Relaxed structures from a DFT study of one CO2 molecule in amorphous SiO2 of ordinary density, built by bond switching

They can include metastable forms, forms that only their symmetry keeps from distorting, and reference structures, such as a clean host or a free molecule. Many lattices were held, and may come from another functional. Learned potentials proposed many of the starting structures, and made any amorphous part.

A cell of the film with one added CO2 (1 C, 74 O and 36 Si atoms), relaxed in r2SCAN+rVV10:
111
Lattice="12.2998 -0.1893 0.2126 -0.1886 11.4573 0.0332 0.2144 0.0324 11.7593" pbc="T T T"
Si 1.784 5.139 0.365
O 5.404 11.353 0.365
O 2.475 6.589 0.554
O 6.727 9.046 0.638
O 8.164 -0.058 0.691
Si 9.777 -0.101 0.725
O 10.009 9.825 0.97
O 2.78 4.081 1.141
O 0.327 5.051 1.109
Si 6.122 7.594 1.062
Si 10.545 8.323 1.141
Si 6.617 10.608 1.1
O 4.619 7.791 1.606
Si 1.157 9.268 1.565
O 5.819 4.157 1.655
O 10.353 0.758 1.93
C 6.943 4.032 1.949
Si 3.173 7.159 1.909
O 11.995 8.389 1.856
O 9.57 7.516 2.132
O 1.218 10.789 2.14
O 8.068 3.899 2.235
O 7.022 6.981 2.262
O 2.214 8.366 2.404
O 6.27 10.671 2.674
O 11.331 3 2.764
Si 2.894 4.332 2.76
Si 12.267 4.298 2.81
O 3.303 5.907 2.955
Si 8.295 7.514 3.118
Si 10.945 1.5 3.208
O 1.377 4.091 3.301
Si 1.266 0.021 3.577
O 3.785 3.302 3.624
O 11.592 5.44 3.733
O 8.004 9.005 3.703
O 12.217 0.714 3.816
O 2.495 1.004 3.964
Si 6.861 10.098 4.064
O 9.785 1.52 4.305
O 8.545 6.533 4.359
O 1.003 10.232 4.631
Si 3.22 2.24 4.732
O 0.629 7.583 4.661
O 7.537 11.342 4.835
O 5.655 9.376 4.883
O 3.028 8.51 5.128
Si 8.535 1.21 5.243
Si 12.037 6.085 5.155
O 7.594 2.549 5.263
Si 1.428 8.83 5.297
O 4.492 1.687 5.59
O 2.196 3.002 5.733
O 0.596 5.201 5.8
Si 4.325 9.217 5.798
Si 9.096 6.299 5.858
O 10.694 6.53 5.945
O 8.82 4.745 6.216
O 3.773 10.678 6.186
Si 7.605 3.7 6.41
O 6.243 4.544 6.528
Si 1.127 3.886 6.558
Si 4.626 0.552 6.745
O 9.125 1.007 6.742
O 0.973 8.969 6.842
O 8.337 7.324 6.864
O 6.162 0.214 7.202
O 12.149 2.751 7.164
O 4.703 8.425 7.161
O 4.303 5.857 7.479
O 7.732 2.945 7.844
Si 5.376 4.735 7.882
O 7.68 9.674 7.928
O 3.746 0.97 8.035
O 1.815 4.345 7.959
Si 4.031 7.303 8.127
Si 8.748 1.73 8.151
O 4.675 3.355 8.248
Si 8.285 8.189 8.232
O 2.45 7.401 8.285
Si 1.277 8.488 8.342
Si 6.817 10.947 8.448
Si 11.624 2.234 8.608
O 11.956 0.663 8.805
O 10.041 2.41 8.81
O 9.749 8.125 8.894
O 8.035 0.589 9.046
Si 4.047 2.16 9.096
O 6.182 5.236 9.213
O 12.296 7.582 9.236
O 1.802 9.766 9.174
O 7.34 7.55 9.349
Si 1.606 3.797 9.467
O 4.734 7.39 9.588
O 5.764 10.568 9.622
O 2.665 2.61 9.782
O 12.388 3.055 9.785
Si 10.988 8.266 9.9
Si 6.15 6.682 9.956
O 11.282 9.834 9.972
Si 11.852 -0.105 10.222
O 5.126 1.605 10.168
Si 5.137 0.051 10.645
O 1.849 4.948 10.552
Si 1.959 10.451 10.621
O 0.992 0.126 10.759
O 3.417 11.068 10.773
O 10.664 0.516 11.131
O 10.767 7.691 11.408
O 6.341 6.616 11.555
O 1.77 9.333 11.764

A cell of the film with one added CO2 (1 C, 74 O and 36 Si atoms), relaxed in r2SCAN+rVV10:
111
Lattice="12.2998 -0.1893 0.2126 -0.1886 11.4573 0.0332 0.2144 0.0324 11.7593" pbc="T T T"
Si 1.783 5.138 0.369
O 5.417 11.369 0.368
O 2.462 6.592 0.563
O 6.719 9.047 0.63
O 8.168 -0.058 0.709
Si 9.781 -0.094 0.732
O 5.883 3.497 0.751
O 10.017 9.833 0.98
O 2.787 4.087 1.143
O 0.326 5.035 1.111
Si 6.123 7.595 1.072
Si 6.619 10.605 1.106
Si 10.546 8.329 1.151
O 4.614 7.791 1.601
Si 1.155 9.27 1.576
O 10.359 0.77 1.934
Si 3.169 7.162 1.913
O 11.994 8.39 1.87
O 9.566 7.523 2.136
O 1.218 10.792 2.149
O 7.015 7.002 2.28
O 2.215 8.369 2.414
O 6.268 10.653 2.679
O 11.316 3.009 2.79
Si 2.894 4.332 2.762
Si 12.268 4.296 2.818
O 3.304 5.907 2.957
Si 8.295 7.52 3.13
Si 10.946 1.499 3.223
O 1.378 4.082 3.302
Si 1.273 0.026 3.586
O 3.795 3.305 3.618
O 11.604 5.449 3.735
O 8.017 9.01 3.725
O 12.224 0.721 3.824
O 2.504 1.009 3.966
Si 6.862 10.095 4.074
O 9.783 1.505 4.317
O 8.557 6.531 4.364
O 1.012 10.238 4.641
Si 3.233 2.245 4.731
O 0.631 7.59 4.671
O 7.524 11.347 4.843
O 5.659 9.367 4.894
O 3.032 8.507 5.139
Si 12.045 6.089 5.162
Si 8.53 1.208 5.259
O 7.602 2.555 5.275
Si 1.433 8.834 5.308
O 4.501 1.689 5.594
O 2.209 3.009 5.732
O 0.606 5.202 5.801
Si 4.329 9.214 5.807
Si 9.103 6.298 5.865
O 10.701 6.526 5.953
O 8.826 4.745 6.228
O 3.778 10.678 6.185
Si 7.608 3.702 6.424
O 6.251 4.554 6.549
Si 1.137 3.886 6.559
Si 4.63 0.552 6.747
O 9.114 1.002 6.759
O 8.345 7.326 6.868
O 0.978 8.974 6.853
O 6.163 0.212 7.211
O 12.161 2.748 7.164
O 4.702 8.428 7.176
O 4.308 5.859 7.498
O 7.727 2.945 7.857
Si 5.377 4.732 7.898
O 7.674 9.666 7.94
O 3.744 0.965 8.037
O 1.823 4.344 7.962
Si 4.032 7.306 8.143
Si 8.743 1.731 8.171
O 4.674 3.349 8.249
Si 8.285 8.183 8.241
O 2.451 7.402 8.299
Si 1.28 8.491 8.353
Si 6.817 10.943 8.457
Si 11.628 2.235 8.607
O 11.963 0.665 8.81
O 10.047 2.411 8.807
O 9.746 8.126 8.908
O 8.034 0.582 9.059
Si 4.043 2.156 9.095
O 6.165 5.218 9.248
O 12.296 7.586 9.243
O 1.806 9.769 9.185
O 7.34 7.529 9.348
Si 1.608 3.798 9.468
O 4.735 7.393 9.605
O 5.759 10.564 9.628
O 2.665 2.608 9.786
O 12.39 3.059 9.784
Si 10.989 8.27 9.909
Si 6.148 6.676 9.972
O 11.284 9.838 9.978
Si 11.854 -0.1 10.227
O 5.126 1.603 10.169
O 1.853 4.948 10.555
Si 1.959 10.454 10.633
Si 5.137 0.049 10.652
O 0.993 0.13 10.767
O 3.418 11.068 10.79
O 10.665 0.52 11.136
O 7.904 3.012 11.12
O 10.771 7.697 11.418
O 6.345 6.608 11.571
C 6.995 3.268 11.809
O 1.766 9.335 11.773

A cell of the film with one added CO2 (1 C, 74 O and 36 Si atoms), relaxed in r2SCAN+rVV10:
111
Lattice="12.2998 -0.1893 0.2126 -0.1886 11.4573 0.0332 0.2144 0.0324 11.7593" pbc="T T T"
Si 1.785 5.148 0.366
O 5.408 11.357 0.363
O 2.462 6.603 0.557
O 6.729 9.049 0.621
Si 9.778 -0.104 0.732
O 8.163 -0.045 0.718
O 8.47 3.29 0.964
O 9.992 9.817 0.968
O 2.796 4.102 1.145
O 0.329 5.045 1.109
Si 6.12 7.604 1.069
Si 10.533 8.318 1.144
Si 6.614 10.606 1.104
C 7.596 2.825 1.586
O 4.61 7.809 1.596
Si 1.142 9.28 1.573
O 10.376 0.742 1.937
Si 3.165 7.179 1.908
O 11.984 8.39 1.857
O 9.559 7.513 2.139
O 6.726 2.357 2.212
O 1.19 10.799 2.155
O 7.003 7.009 2.285
O 2.205 8.381 2.409
O 6.256 10.63 2.675
O 11.333 2.997 2.772
Si 2.889 4.349 2.767
Si 12.264 4.3 2.811
O 3.302 5.925 2.954
Si 8.288 7.519 3.132
Si 10.947 1.497 3.219
O 1.375 4.099 3.303
Si 1.262 0.028 3.596
O 3.79 3.319 3.618
O 11.589 5.443 3.733
O 8.02 9.009 3.731
O 12.206 0.717 3.856
O 2.491 1.019 3.961
Si 6.859 10.091 4.072
O 9.752 1.539 4.279
O 8.543 6.527 4.366
O 1.016 10.238 4.649
Si 3.229 2.252 4.726
O 0.628 7.587 4.663
O 7.708 -0.104 4.795
O 5.66 9.366 4.9
O 3.033 8.504 5.137
Si 8.516 1.22 5.236
Si 12.035 6.09 5.157
O 7.586 2.563 5.27
Si 1.433 8.828 5.306
O 4.496 1.692 5.586
O 2.206 3.016 5.729
O 0.593 5.203 5.8
Si 4.326 9.217 5.807
Si 9.095 6.298 5.866
O 10.693 6.535 5.946
O 8.826 4.743 6.226
O 3.774 10.683 6.178
Si 7.602 3.707 6.421
O 6.248 4.563 6.544
Si 1.131 3.889 6.557
Si 4.628 0.556 6.739
O 9.121 1.011 6.73
O 8.334 7.318 6.875
O 0.98 8.958 6.852
O 6.163 0.213 7.199
O 12.16 2.745 7.162
O 4.697 8.439 7.18
O 4.305 5.869 7.498
O 7.727 2.943 7.85
Si 5.376 4.743 7.895
O 7.667 9.662 7.936
O 3.75 0.973 8.031
O 1.815 4.35 7.96
Si 8.748 1.728 8.145
O 4.673 3.36 8.246
Si 4.037 7.315 8.15
Si 8.286 8.184 8.244
O 2.458 7.41 8.322
Si 1.28 8.492 8.358
Si 6.814 10.944 8.447
Si 11.626 2.232 8.604
O 11.951 0.66 8.808
O 10.044 2.41 8.798
O 9.757 8.139 8.891
O 8.041 0.582 9.04
Si 4.049 2.163 9.093
O 6.177 5.232 9.233
O 12.298 7.584 9.248
O 1.794 9.781 9.181
O 7.361 7.536 9.373
Si 1.607 3.798 9.466
O 4.752 7.402 9.605
O 5.758 10.574 9.621
O 2.666 2.612 9.78
O 12.389 3.054 9.782
Si 10.988 8.268 9.908
Si 6.16 6.677 9.976
O 11.289 9.834 9.994
Si 11.849 -0.1 10.228
O 5.127 1.611 10.169
Si 5.136 0.057 10.647
O 1.852 4.948 10.554
Si 1.954 10.467 10.628
O 0.989 0.144 10.765
O 3.414 11.079 10.778
O 10.655 0.516 11.135
O 10.758 7.685 11.411
O 6.335 6.604 11.579
O 1.761 9.352 11.773

A cell of the film with one added CO2 (1 C, 74 O and 36 Si atoms), relaxed in r2SCAN+rVV10:
111
Lattice="12.2998 -0.1893 0.2126 -0.1886 11.4573 0.0332 0.2144 0.0324 11.7593" pbc="T T T"
O 1.504 9.343 0.059
O 5.409 11.335 0.331
Si 1.706 5.225 0.399
O 2.379 6.681 0.599
O 6.718 9.039 0.641
O 8.183 -0.082 0.672
Si 9.799 -0.075 0.685
O 0.821 2.19 0.72
C 1.912 1.769 0.791
O 2.993 1.349 0.895
O 10.081 9.877 1.006
O 0.255 5.114 1.147
Si 6.078 7.601 1.061
Si 6.62 10.608 1.084
O 2.756 4.211 1.174
Si 10.52 8.343 1.157
O 4.577 7.821 1.613
Si 1.091 9.299 1.611
O 10.378 0.873 1.82
Si 3.119 7.234 1.943
O 11.969 8.34 1.882
O 9.504 7.565 2.126
O 1.071 10.817 2.197
O 6.969 6.978 2.26
O 2.194 8.459 2.453
O 6.256 10.69 2.655
Si 2.827 4.418 2.802
Si 12.19 4.351 2.843
O 11.205 3.091 2.857
O 3.23 5.991 3.007
Si 8.234 7.525 3.119
Si 10.866 1.549 3.177
O 1.309 4.13 3.313
Si 1.162 0.078 3.627
O 3.728 3.36 3.621
O 7.926 9.002 3.727
O 12.121 0.782 3.842
O 11.537 5.5 3.768
O 2.397 1.074 3.973
Si 6.78 10.098 4.063
O 9.638 1.452 4.19
O 8.521 6.548 4.356
Si 3.165 2.293 4.732
O 0.535 7.661 4.653
O 0.92 10.314 4.707
O 5.549 9.379 4.853
O 7.425 11.327 4.882
Si 8.452 1.199 5.217
O 7.535 2.55 5.247
Si 11.984 6.145 5.185
O 2.924 8.554 5.156
Si 1.331 8.886 5.329
O 4.433 1.71 5.575
O 2.176 3.084 5.744
O 0.581 5.285 5.829
Si 4.243 9.235 5.802
Si 9.049 6.306 5.862
O 10.641 6.563 5.989
O 8.797 4.74 6.182
O 3.722 10.702 6.205
Si 7.577 3.703 6.388
O 6.222 4.553 6.514
Si 1.104 3.957 6.577
Si 4.569 0.587 6.743
O 9.113 1.037 6.694
O 8.262 7.299 6.88
O 0.849 8.974 6.869
O 6.107 0.26 7.205
O 12.127 2.813 7.157
O 4.615 8.418 7.153
O 4.268 5.835 7.433
O 7.72 2.959 7.825
Si 5.358 4.742 7.867
O 7.655 9.699 7.853
O 3.671 1.014 8.022
O 1.789 4.382 7.991
Si 8.741 1.743 8.116
Si 3.939 7.267 8.083
O 2.345 7.298 8.167
Si 8.202 8.204 8.222
O 4.681 3.355 8.26
Si 1.188 8.392 8.326
Si 6.801 10.966 8.407
Si 11.613 2.25 8.588
O 11.951 0.674 8.738
O 10.031 2.415 8.788
O 9.646 8.116 8.93
O 8.033 0.595 9.002
Si 4.02 2.175 9.101
O 6.151 5.276 9.191
O 12.2 7.497 9.223
O 1.796 9.597 9.197
O 7.194 7.645 9.327
Si 1.574 3.833 9.496
O 4.598 7.354 9.568
O 5.787 10.554 9.596
O 2.667 2.674 9.824
O 12.372 3.045 9.785
Si 6.051 6.717 9.94
Si 10.925 8.251 9.886
O 11.293 9.808 9.875
Si 11.86 -0.13 10.137
O 5.08 1.568 10.156
Si 5.132 0.011 10.616
O 1.026 0.089 10.632
O 1.777 4.989 10.59
Si 1.962 10.373 10.586
O 3.442 10.934 10.682
O 10.674 0.476 11.057
O 10.721 7.732 11.415
O 6.246 6.641 11.54

A cell of the film with one added CO2 (1 C, 74 O and 36 Si atoms), relaxed in r2SCAN+rVV10:
111
Lattice="12.2998 -0.1893 0.2126 -0.1886 11.4573 0.0332 0.2144 0.0324 11.7593" pbc="T T T"
O 0.06 2.537 0.246
C 11.329 2.867 0.248
Si 1.776 5.133 0.411
O 5.467 11.332 0.362
O 2.51 6.566 0.574
O 6.766 9.001 0.626
Si 9.839 -0.106 0.731
O 8.039 11.33 0.749
Si 6.166 7.552 1.073
O 10.154 9.86 1.05
Si 6.662 10.56 1.099
O 2.773 4.064 1.169
O 0.344 5.112 1.221
Si 10.608 8.326 1.185
O 4.664 7.76 1.621
Si 1.208 9.235 1.616
O 10.389 0.868 1.869
Si 3.218 7.134 1.926
O 12.056 8.335 1.905
O 9.603 7.534 2.155
O 1.269 10.753 2.192
O 7.067 6.959 2.279
O 2.269 8.335 2.447
Si -0.015 4.518 2.703
O 6.284 10.606 2.667
Si 2.909 4.314 2.785
O 11.3 3.057 2.937
O 3.349 5.88 2.97
Si 8.33 7.498 3.143
Si 10.96 1.501 3.225
O 1.403 4.089 3.364
Si 1.298 0.025 3.605
O 3.835 3.276 3.599
O 8.02 8.98 3.741
O 12.248 0.715 3.784
O 11.612 5.477 3.819
O 2.519 1.013 3.998
Si 6.851 10.052 4.072
O 9.783 1.384 4.291
O 8.612 6.525 4.385
Si 3.285 2.239 4.739
O 0.612 7.634 4.711
O 1.014 10.272 4.701
O 5.645 9.323 4.885
O 7.482 11.313 4.85
Si 8.529 1.15 5.242
Si 12.059 6.121 5.236
O 3.017 8.511 5.179
O 7.647 2.525 5.255
Si 1.427 8.862 5.359
O 4.551 1.671 5.594
O 2.307 3.056 5.74
O 0.659 5.243 5.847
Si 4.333 9.199 5.826
Si 9.122 6.283 5.897
O 10.716 6.53 6.042
O 8.86 4.719 6.224
O 3.809 10.671 6.206
Si 7.647 3.67 6.405
O 6.282 4.508 6.521
Si 1.211 3.908 6.558
O 9.124 0.934 6.736
Si 4.664 0.545 6.761
O 8.328 7.285 6.901
O 0.971 8.983 6.903
O 12.246 2.719 7.088
O 6.196 0.204 7.227
O 4.712 8.411 7.193
O 4.352 5.834 7.46
O 7.77 2.909 7.837
Si 5.423 4.715 7.876
O 7.722 9.658 7.943
O 3.768 0.971 8.039
O 1.887 4.358 7.968
Si 8.781 1.688 8.137
Si 4.044 7.263 8.13
O 4.722 3.34 8.264
O 2.456 7.33 8.251
Si 8.293 8.161 8.264
Si 1.301 8.432 8.375
Si 11.687 2.2 8.517
Si 6.855 10.927 8.464
O 10.107 2.365 8.729
O 12.034 0.642 8.78
O 9.754 8.054 8.932
O 8.076 0.569 9.065
Si 4.076 2.153 9.108
O 6.233 5.225 9.201
O 1.881 9.671 9.225
O 12.319 7.526 9.27
O 7.32 7.572 9.383
Si 1.638 3.805 9.466
O 4.722 7.329 9.606
O 5.795 10.546 9.63
O 12.413 3.078 9.667
O 2.701 2.627 9.797
Si 11.01 8.233 9.911
O 11.307 9.803 9.897
Si 6.158 6.654 9.972
Si 11.896 -0.148 10.184
O 5.144 1.582 10.181
O 1.782 4.926 10.604
Si 5.173 0.029 10.657
O 1.024 0.057 10.739
Si 2.008 10.398 10.651
O 3.457 11.036 10.803
O 10.694 0.459 11.093
O 10.805 7.718 11.442
O 6.348 6.565 11.572
O 10.52 3.425 11.829
O 1.817 9.305 11.815

A cell of the film with one added CO2 (1 C, 74 O and 36 Si atoms), relaxed in r2SCAN+rVV10:
111
Lattice="11.4736 -0.0579 0.1384 -0.0578 11.8644 0.1829 0.1383 0.1832 11.6445" pbc="T T T"
C 0.593 6.318 0.22
O 1.419 5.497 0.334
O 4.279 7.272 0.309
O 6.003 10.331 0.29
O 9.37 9.648 0.52
Si 4.94 3.143 0.715
O 9.547 4.353 0.74
O 6.526 2.872 0.775
Si 0.62 1.038 0.883
O 11.354 2.407 0.944
O 10.974 11.647 0.957
O 8.823 1.824 1.062
O 4.751 4.611 1.379
Si 9.935 2.95 1.467
O 4.133 2.023 1.576
O 2.143 8.297 1.594
Si 3.696 7.851 1.684
Si 10.225 10.399 1.657
Si 5.705 10.202 1.868
O 4.507 9.169 2.116
O 1.278 0.779 2.316
O 11.297 9.357 2.256
O 5.353 11.667 2.41
O 6.955 9.63 2.701
Si 4.628 1.074 2.8
Si 4.843 5.397 2.802
O 3.837 6.655 2.772
Si 1.215 8.955 2.757
O 9.234 10.884 2.86
O 10.118 3.217 3.035
O 6.331 5.995 3.18
O 1.967 10.24 3.392
O 3.407 0.577 3.733
O 5.657 1.938 3.686
O 8.899 5.434 3.713
Si 8.162 9.977 3.688
Si 1.876 11.824 3.719
O 1.008 7.8 3.86
O 4.461 4.328 3.977
Si 10.096 4.41 4.107
O 8.902 8.593 4.135
O 11.459 5.291 4.178
Si 7.401 5.486 4.295
Si 5.511 3.254 4.606
O 6.958 3.969 4.671
Si 0.407 6.689 4.849
O 1.044 0.179 4.862
O 7.642 10.649 5.093
O 10.83 9.922 5.274
O 9.844 3.664 5.508
Si 9.815 8.662 5.482
O 10.001 0.542 5.661
O 7.459 6.306 5.707
O 10.568 7.267 5.72
O 1.441 6.328 6.018
Si 11.194 11.355 5.955
O 5.05 2.78 6.073
O 7.439 1.752 6.35
Si 8.85 1.016 6.727
O 8.859 9.011 6.747
Si 7.772 10.206 6.677
O 5.344 0.272 6.829
Si 5.929 1.764 6.973
Si 9.792 3.65 7.112
Si 7.472 5.774 7.246
O 3.659 6.322 7.326
O 6.367 9.771 7.338
O 0.122 11.068 7.335
Si 2.079 6.647 7.455
O 11.245 4.082 7.645
O 8.609 4.659 7.556
O 6.02 5.139 7.551
O 8.315 11.472 7.555
O 9.549 2.136 7.666
O 3.81 10.17 7.742
O 1.975 8.218 7.832
Si 5.266 10.819 7.935
Si 4.604 5.417 8.258
O 7.703 6.994 8.262
O 5.754 2.208 8.537
O 3.86 4.018 8.489
O 1.385 5.787 8.654
Si 2.837 9.294 8.681
Si 0.394 4.532 8.943
Si 0.415 11.101 8.917
O 0.666 0.796 9.098
O 3.215 1.632 9.196
Si 4.402 2.729 9.287
O 1.754 10.288 9.348
O 5.619 11.219 9.474
O 1.178 3.301 9.636
O 4.795 6.124 9.699
O 3.833 8.587 9.745
Si 1.718 1.78 9.812
Si 7.851 7.286 9.842
O 10.661 10.386 9.842
O 10.6 4.921 9.992
O 9.092 8.278 10.075
O 8.077 10.651 10.139
Si 4.883 7.559 10.427
O 6.46 7.967 10.361
O 8.466 3.282 10.468
O 8.19 5.903 10.624
Si 9.362 9.788 10.557
Si 6.721 11.317 10.661
O 4.639 3.187 10.816
Si 9.231 4.689 10.825
O 7.154 0.973 10.911
O 1.859 1.304 11.355
Si 7.806 2.28 11.587
O 11.376 7.257 11.882

A cell of the film with one added CO2 (1 C, 74 O and 36 Si atoms), relaxed in r2SCAN+rVV10:
111
Lattice="11.4736 -0.0579 0.1384 -0.0578 11.8644 0.1829 0.1383 0.1832 11.6445" pbc="T T T"
O 4.282 7.277 0.302
O 6.001 10.327 0.284
O 9.361 9.662 0.506
Si 4.951 3.14 0.728
O 6.534 2.854 0.798
O 9.515 4.346 0.755
Si 0.618 1.045 0.887
O 11.344 2.409 0.939
O 10.991 11.633 0.976
O 8.827 1.807 1.066
O 4.762 4.612 1.384
Si 9.927 2.947 1.474
O 4.131 2.027 1.586
O 2.137 8.276 1.584
Si 3.693 7.855 1.676
Si 10.225 10.386 1.654
Si 5.704 10.204 1.863
O 4.496 9.18 2.107
O 11.272 9.301 2.226
O 1.282 0.807 2.321
O 5.367 11.674 2.403
Si 1.202 8.932 2.735
O 6.952 9.626 2.696
Si 4.629 1.069 2.802
Si 4.86 5.406 2.802
O 3.853 6.663 2.767
O 9.239 10.868 2.861
O 10.117 3.212 3.041
O 6.35 6 3.175
O 1.937 10.24 3.342
O 3.412 0.544 3.729
O 5.65 1.935 3.697
O 8.91 5.436 3.726
Si 8.158 9.97 3.686
Si 1.871 11.814 3.696
O 1.017 7.813 3.879
O 4.485 4.344 3.982
Si 10.109 4.411 4.108
O 8.893 8.585 4.141
O 11.456 5.31 4.169
Si 7.411 5.488 4.296
O 1.794 3.109 4.583
Si 5.525 3.26 4.605
O 6.975 3.967 4.669
O 1.044 0.159 4.847
Si 0.407 6.694 4.853
O 7.64 10.65 5.088
O 10.816 9.923 5.277
O 9.878 3.661 5.514
Si 9.806 8.659 5.488
O 10.01 0.554 5.661
C 1.866 2.697 5.674
O 7.452 6.311 5.708
O 10.569 7.272 5.731
O 1.434 6.312 6.026
Si 11.192 11.352 5.954
O 5.051 2.792 6.072
O 7.439 1.758 6.35
Si 8.853 1.023 6.724
Si 7.765 10.212 6.674
O 5.336 0.285 6.824
O 1.935 2.281 6.763
O 8.848 9.011 6.75
Si 5.93 1.773 6.974
Si 9.795 3.656 7.117
Si 7.47 5.778 7.246
O 3.656 6.305 7.318
O 6.358 9.783 7.333
O 0.13 11.079 7.334
O 8.603 4.658 7.545
Si 2.078 6.64 7.459
O 8.317 11.477 7.546
O 6.021 5.14 7.555
O 9.552 2.14 7.666
O 11.238 4.102 7.663
O 3.798 10.184 7.733
O 1.985 8.213 7.827
Si 5.255 10.83 7.929
Si 4.605 5.415 8.26
O 7.71 6.995 8.264
O 5.761 2.213 8.538
O 3.867 4.015 8.504
O 1.393 5.783 8.662
Si 2.837 9.297 8.677
Si 0.417 11.106 8.917
Si 0.393 4.539 8.964
O 0.668 0.794 9.119
O 3.234 1.625 9.24
Si 4.412 2.728 9.302
O 1.748 10.28 9.347
O 5.609 11.227 9.469
O 1.182 3.307 9.653
O 4.794 6.135 9.695
O 3.848 8.602 9.734
Si 1.724 1.784 9.818
Si 7.856 7.282 9.845
O 10.652 10.391 9.828
O 10.596 4.921 10.009
O 9.103 8.269 10.089
O 8.061 10.639 10.118
Si 4.888 7.569 10.421
O 6.467 7.971 10.359
O 8.459 3.276 10.473
Si 9.354 9.793 10.544
O 8.184 5.898 10.626
Si 6.714 11.315 10.653
O 4.664 3.198 10.825
Si 9.226 4.684 10.835
O 7.157 0.966 10.91
O 1.858 1.311 11.365
Si 7.808 2.27 11.594

A cell of the film with one added CO2 (1 C, 74 O and 36 Si atoms), relaxed in r2SCAN+rVV10:
111
Lattice="11.4736 -0.0579 0.1384 -0.0578 11.8644 0.1829 0.1383 0.1832 11.6445" pbc="T T T"
O 1.407 5.472 0.119
O 4.292 7.295 0.307
O 5.993 10.324 0.286
O 9.344 9.683 0.511
Si 4.953 3.139 0.718
O 9.519 4.343 0.749
O 6.535 2.858 0.762
Si 0.62 1.05 0.89
O 11.325 2.403 0.909
O 11.006 11.63 0.976
O 8.814 1.803 1.072
C 1.654 4.823 1.06
O 4.782 4.615 1.374
Si 9.916 2.942 1.47
O 4.148 2.022 1.58
O 2.148 8.298 1.59
Si 3.7 7.866 1.681
Si 10.225 10.392 1.655
Si 5.712 10.206 1.869
O 1.909 4.179 2.002
O 4.51 9.18 2.133
O 11.267 9.294 2.212
O 1.266 0.839 2.335
O 5.375 11.674 2.41
Si 1.195 8.944 2.733
O 6.97 9.631 2.689
Si 4.632 1.069 2.804
Si 4.854 5.4 2.802
O 3.84 6.653 2.753
O 9.252 10.879 2.87
O 10.133 3.212 3.033
O 6.336 6.003 3.189
O 1.907 10.262 3.347
O 3.407 0.552 3.72
O 5.647 1.935 3.705
O 8.901 5.421 3.716
Si 8.167 9.977 3.689
Si 1.858 11.838 3.71
O 1.003 7.806 3.857
O 4.466 4.334 3.974
Si 10.102 4.403 4.112
O 8.902 8.592 4.143
O 11.453 5.298 4.186
Si 7.406 5.484 4.301
Si 5.508 3.259 4.614
O 6.957 3.969 4.675
O 1.043 0.183 4.866
Si 0.406 6.696 4.851
O 7.636 10.65 5.089
O 10.827 9.926 5.283
O 9.856 3.654 5.513
Si 9.812 8.665 5.492
O 9.994 0.545 5.658
O 7.467 6.305 5.712
O 10.571 7.274 5.732
O 1.451 6.338 6.012
Si 11.191 11.363 5.958
O 5.048 2.796 6.085
O 7.436 1.763 6.357
Si 8.846 1.021 6.727
Si 7.761 10.212 6.675
O 5.338 0.286 6.829
O 8.851 9.017 6.752
Si 5.927 1.776 6.98
Si 9.802 3.645 7.119
Si 7.483 5.775 7.252
O 3.665 6.33 7.324
O 6.352 9.78 7.331
O 0.117 11.088 7.341
Si 2.082 6.651 7.452
O 8.612 4.652 7.554
O 6.028 5.152 7.565
O 8.304 11.477 7.552
O 9.553 2.131 7.67
O 11.25 4.078 7.661
O 3.792 10.188 7.734
O 1.977 8.222 7.829
Si 5.252 10.829 7.929
Si 4.606 5.428 8.261
O 7.731 6.995 8.266
O 5.752 2.214 8.547
O 3.863 4.028 8.493
O 1.389 5.788 8.643
Si 2.832 9.302 8.68
Si 0.409 11.108 8.923
Si 0.393 4.55 8.96
O 0.661 0.8 9.12
O 3.209 1.643 9.199
Si 4.398 2.738 9.292
O 1.743 10.288 9.351
O 5.6 11.222 9.471
O 1.178 3.315 9.657
O 4.788 6.134 9.705
O 3.847 8.606 9.734
Si 1.715 1.792 9.822
Si 7.859 7.277 9.849
O 10.645 10.394 9.838
O 10.586 4.93 9.992
O 9.109 8.257 10.111
O 8.048 10.616 10.109
Si 4.887 7.574 10.421
O 6.468 7.969 10.351
O 8.478 3.264 10.466
Si 9.348 9.788 10.549
O 8.173 5.887 10.628
Si 6.71 11.303 10.65
O 4.625 3.197 10.825
Si 9.227 4.681 10.828
O 7.167 0.953 10.902
O 1.867 1.325 11.369
Si 7.813 2.261 11.579
